Relaxed structures from a DFT study of these cases:
- tetrakis(tert-butoxo)hafnium adsorbed on a full inhibitor layer of pyridine (bound by pyridine → C5H4N* + ½ H2; 4.7 per nm²) on bare Cu(111)
- the reaction Hf(OtBu)4 → C16H35HfO4* + H* (by C-H scission; Hf(OtBu)4 = tetrakis(tert-butoxo)hafnium) at a full inhibitor layer of pyridine (bound by pyridine → C5H4N* + ½ H2; 4.7 per nm²) on bare Cu(111)
- the reaction Hf(OtBu)4 → Hf(OtBu)3* + OtBu* (Hf(OtBu)4 = tetrakis(tert-butoxo)hafnium) at a full inhibitor layer of pyridine (bound by pyridine → C5H4N* + ½ H2; 4.7 per nm²) on bare Cu(111)
- the reaction [C5H4N]* + Hf(OtBu)4 → OtBu* + [C5H4N]Hf(OtBu)3* (Hf(OtBu)4 = tetrakis(tert-butoxo)hafnium) at a full inhibitor layer of pyridine (bound by pyridine → C5H4N* + ½ H2; 4.7 per nm²) on bare Cu(111)
- tetrakis(tert-butoxo)hafnium adsorbed on a full inhibitor layer of pyridine (bound by pyridine → C5H4N* + ½ H2; 4.7 per nm²), less one molecule per cell, on bare Cu(111)
- the reaction Hf(OtBu)4 → C16H35HfO4* + H* (by C-H scission; Hf(OtBu)4 = tetrakis(tert-butoxo)hafnium) at a full inhibitor layer of pyridine (bound by pyridine → C5H4N* + ½ H2; 4.7 per nm²), less one molecule per cell, on bare Cu(111)
- the reaction [C5H4N]* + Hf(OtBu)4 → OtBu* + [C5H4N]Hf(OtBu)3* (Hf(OtBu)4 = tetrakis(tert-butoxo)hafnium) at a full inhibitor layer of pyridine (bound by pyridine → C5H4N* + ½ H2; 4.7 per nm²), less one molecule per cell, on bare Cu(111)
- the reaction Hf(OtBu)4 → Hf(OtBu)3* + OtBu* (Hf(OtBu)4 = tetrakis(tert-butoxo)hafnium) at a full inhibitor layer of pyridine (bound by pyridine → C5H4N* + ½ H2; 4.7 per nm²), less one molecule per cell, on bare Cu(111)

They can include metastable forms and reference structures, such as a clean host or a free molecule. Learned potentials proposed many of the starting structures, and made any amorphous part.

A slab (C46Cu108H60HfN6O4), relaxed in r2SCAN+rVV10 with the first 54 atoms held:
225
Lattice="13.0813 0 0 -6.5407 11.3288 0 0 0 32.5" pbc="T T F"
Cu 2.907 0 6
Cu 7.267 0 6
Cu 11.628 0 6
Cu 0.727 1.259 6
Cu 5.087 1.259 6
Cu 9.448 1.259 6
Cu -1.454 2.518 6
Cu 2.907 2.518 6
Cu 7.267 2.518 6
Cu 0.727 3.776 6
Cu 5.087 3.776 6
Cu 9.448 3.776 6
Cu -1.454 5.035 6
Cu 2.907 5.035 6
Cu 7.267 5.035 6
Cu -3.634 6.294 6
Cu 0.727 6.294 6
Cu 5.087 6.294 6
Cu -1.454 7.553 6
Cu 2.907 7.553 6
Cu 7.267 7.553 6
Cu -3.634 8.811 6
Cu 0.727 8.811 6
Cu 5.087 8.811 6
Cu -5.814 10.07 6
Cu -1.453 10.07 6
Cu 2.907 10.07 6
Cu 1.454 0 8.056
Cu 5.814 0 8.056
Cu 10.174 0 8.056
Cu -0.727 1.259 8.056
Cu 3.634 1.259 8.056
Cu 7.994 1.259 8.056
Cu 1.454 2.518 8.056
Cu 5.814 2.518 8.056
Cu 10.174 2.518 8.056
Cu -0.727 3.776 8.056
Cu 3.634 3.776 8.056
Cu 7.994 3.776 8.056
Cu -2.907 5.035 8.056
Cu 1.454 5.035 8.056
Cu 5.814 5.035 8.056
Cu -0.727 6.294 8.056
Cu 3.634 6.294 8.056
Cu 7.994 6.294 8.056
Cu -2.907 7.553 8.056
Cu 1.454 7.553 8.056
Cu 5.814 7.553 8.056
Cu -5.087 8.811 8.056
Cu -0.727 8.811 8.056
Cu 3.634 8.811 8.056
Cu -2.907 10.07 8.056
Cu 1.454 10.07 8.056
Cu 5.814 10.07 8.056
Cu 2.168 1.254 10.042
Cu 8.702 7.53 10.043
Cu -0.003 0.017 10.092
Cu 8.711 0.01 10.139
Cu 6.548 1.243 10.052
Cu 10.906 1.246 10.142
Cu 4.356 2.489 10.133
Cu 8.747 2.501 10.105
Cu -2.179 3.776 10.057
Cu 6.516 3.775 10.127
Cu 4.35 5.004 10.09
Cu 8.707 5.011 10.141
Cu -2.207 6.299 10.1
Cu 2.157 6.277 10.111
Cu 6.52 6.268 10.148
Cu 0.01 7.513 10.076
Cu 4.367 7.548 10.108
Cu -2.177 8.819 10.098
Cu 2.168 8.799 10.074
Cu 6.528 8.782 10.134
Cu -4.4 10.054 10.068
Cu -0.016 10.069 10.113
Cu 4.38 10.058 10.11
Cu -2.156 11.305 10.108
Cu -0.011 2.53 10.167
Cu 2.176 3.768 10.156
Cu 0.029 5.022 10.161
Cu 7.297 2.482 12.034
Cu -3.687 8.824 12.043
Cu -3.634 11.272 12.019
Cu 5.156 1.204 12.144
Cu 2.909 2.407 12.139
Cu -1.471 5.095 12.065
Cu 2.892 5.091 12.144
Cu 5.029 6.257 12.146
Cu -1.478 7.542 12.105
Cu 2.87 7.58 12.084
Cu 0.752 8.828 12.105
Cu 2.899 10.024 12.082
Cu -5.809 10.089 12.13
Cu 11.674 0.02 12.162
Cu 9.43 1.135 12.211
Cu 0.772 1.248 12.154
Cu -1.465 2.613 12.174
Cu 5.069 3.641 12.197
Cu 9.499 3.781 12.165
Cu 7.237 4.912 12.208
Cu -3.632 6.36 12.168
Cu 7.311 7.524 12.161
Cu 5.089 8.717 12.209
Cu 0.705 11.327 12.203
Cu 0.712 3.839 12.303
Cu 0.695 6.375 12.342
Cu -1.558 9.997 12.356
H -0.667 8.7 12.962
C 1.818 1.949 13.802
C 10.315 2.978 13.841
C 4.247 5.54 13.823
C 8.237 6.721 13.82
C 6.165 0.492 13.871
C 5.652 10.674 13.914
N 4.532 4.216 14.028
N 5.602 9.312 14.046
N 9.819 1.722 14.067
N 7.639 5.511 14.072
N 1.159 3.084 14.203
N -1.296 10.867 14.218
C 0.592 6.222 14.34
H -0.105 5.385 14.422
H 2.784 0.155 14.456
H 7.415 2.054 14.64
H 1.581 5.818 14.559
H -1.631 7.928 14.646
H 0.832 9.077 14.584
H -3.98 8.46 14.729
C 2.295 1.064 14.784
H -2.026 4.749 14.79
H 3.641 7.353 14.772
C 6.725 1.263 14.905
C 3.89 6.312 14.938
C 8.655 7.488 14.92
H -0.616 1.185 14.984
C 10.674 3.749 14.957
C 12.426 0.106 15.067
C 4.424 3.662 15.238
H 5.871 7.635 15.21
C 5.854 8.716 15.215
C 9.704 1.223 15.297
H 4.597 2.597 15.292
C 7.488 5.056 15.313
H 9.332 0.205 15.369
H 7.014 4.086 15.417
C 0.969 3.32 15.505
C 0.234 7.183 15.466
C -1.258 7.434 15.545
H 2.088 8.294 15.549
C 1.017 8.488 15.487
C -1.654 10.68 15.486
H -1.788 6.488 15.657
H -2.427 9.939 15.662
H 0.451 4.23 15.774
C 2.125 1.328 16.133
C 6.412 1.021 16.234
C 10.52 3.256 16.246
C 3.865 5.766 16.212
C 8.491 7.024 16.216
C 6.06 10.826 16.299
C 10.03 1.967 16.424
C 4.116 4.408 16.366
C 7.902 5.783 16.423
H -1.486 8.052 16.417
H 0.725 9.088 16.355
C 6.077 9.439 16.374
C 5.465 0.048 16.538
C 1.44 2.475 16.502
O 0.556 6.49 16.709
H 2.509 0.64 16.88
H 6.883 1.602 17.022
H 10.789 3.869 17.101
H 3.636 6.393 17.07
H -4.265 7.626 17.058
H 12.749 0.101 17.189
H 4.048 3.926 17.333
H 6.267 8.919 17.304
H 9.915 1.531 17.409
H 7.763 5.375 17.417
H 1.28 2.757 17.535
H 3.496 9.658 17.514
H -1.369 11.162 17.559
H -2.658 6.169 18.192
H 2.03 10.341 18.237
H -2.231 8.654 18.406
C 3.052 10.013 18.446
Hf 0.97 6.505 18.571
H 3.631 10.87 18.797
H 4.918 8.02 18.887
O 2.334 7.801 18.972
O 1.545 4.702 19.081
H 2.907 2.45 19.218
C -2.793 6.116 19.274
H 9.228 6.254 19.5
C -2.341 8.577 19.49
C 3.048 8.902 19.492
H -2.493 5.122 19.613
O -0.59 6.96 19.601
H 0.413 2.409 19.726
H 3.904 3.773 19.845
C 4.47 8.435 19.791
H -3.378 8.797 19.753
C -1.938 7.18 19.958
H -1.698 9.327 19.956
C 3.048 3.129 20.062
H 5.092 9.261 20.144
C 1.798 3.979 20.274
H 1.323 9.658 20.546
C 0.586 3.094 20.559
H 4.457 7.657 20.558
H -0.304 3.716 20.682
C 2.352 9.367 20.768
H 3.276 2.537 20.951
H 2.864 5.615 21.199
H 2.869 10.221 21.21
C 2.016 4.963 21.423
H 0.729 2.506 21.468
C -2.047 7.07 21.476
H 2.329 8.557 21.5
H 1.126 5.583 21.564
H -1.731 6.077 21.801
H -3.073 7.235 21.81
H -1.401 7.81 21.951
H 2.22 4.443 22.362
